Relaxed point defects in La3V2Ga3O12 (Ia-3d)

Each is one defect in a periodic cell, named by the atoms that it adds and removes. Nearby atoms may have rearranged, and its site needn't be the most stable one. Unless it was free, the lattice is the bulk crystal's, which may come from another functional.

One Ga vacancy (Ga11La12O48V8, net moment 1 μB), relaxed in r2SCAN:
79
Lattice="6.3899 6.3363 -6.3363 6.3899 6.3363 6.3363 6.3899 -6.3363 6.3363" pbc="T T T"
O 7.634 3.813 -3.566
V 9.587 3.179 -3.154
La 7.967 6.348 -3.11
V 9.636 9.497 -3.097
O 9.996 5.064 -2.548
O 5.88 5.648 -1.887
La 6.396 3.199 -1.575
O 10.255 9.223 -1.531
O 8.972 2.803 -1.285
O 3.777 3.569 -1.313
O 8.109 6.519 -0.787
O 12.166 4.469 -0.414
La 3.181 1.579 0.002
Ga 9.602 1.603 0
La 9.549 4.911 -0.009
V 6.405 6.307 -0.037
V 12.772 12.665 0.005
V 12.715 6.346 0.052
O 5.738 1.841 0.387
O 7.054 4.381 0.419
O 12.081 10.728 0.389
O 1.878 -0.41 0.621
O 8.345 0.382 0.639
O 11.156 6.631 0.689
O 10.223 2.804 1.288
Ga 6.39 3.123 1.578
La 12.782 3.182 1.579
Ga 12.748 9.488 1.596
O 5.987 -0.641 1.899
O 12.365 0.641 1.884
O 13.255 5.678 1.884
O 9.982 -1.289 2.535
O 3.614 1.303 2.532
O 9.197 5.083 2.535
O 5.09 3.816 2.715
O 7.651 2.488 2.779
O 11.434 8.866 2.784
V 9.59 3.174 3.147
Ga 4.796 0.007 3.18
La 7.984 0 3.162
Ga 11.164 0.004 3.155
Ga 7.984 6.348 3.156
La 11.207 6.32 3.203
Ga 14.401 6.357 3.17
O 7.701 -2.504 3.611
O 14.123 2.571 3.556
O 11.532 3.834 3.562
O 9.976 1.291 3.791
O 15.578 5.063 3.798
O 9.176 7.635 3.806
O 6.797 5.701 4.448
O 13.204 6.985 4.446
O 5.983 0.633 4.489
La 6.399 3.166 4.743
Ga 12.807 3.181 4.749
Ga 6.404 -3.171 4.759
O 8.937 3.566 5.033
O 8.253 -0.399 5.731
O 10.853 5.925 5.686
O 17.276 6.716 5.714
O 7.065 -4.427 5.95
O 12.114 1.929 5.918
O 13.454 4.459 5.952
Ga 9.566 -1.585 6.341
La 9.602 1.578 6.328
Ga 9.57 4.747 6.335
La 15.985 4.676 6.345
V 12.797 6.332 6.339
O 7.045 1.868 6.752
O 10.847 -0.398 6.976
O 10.218 3.569 7.629
O 8.984 -2.768 7.663
O 15.306 2.877 7.866
La 12.77 3.148 7.926
O 13.189 0.63 8.197
O 9.203 1.299 8.876
V 15.926 3.153 9.433
La 11.19 -0.001 9.496
O 11.531 2.507 9.907
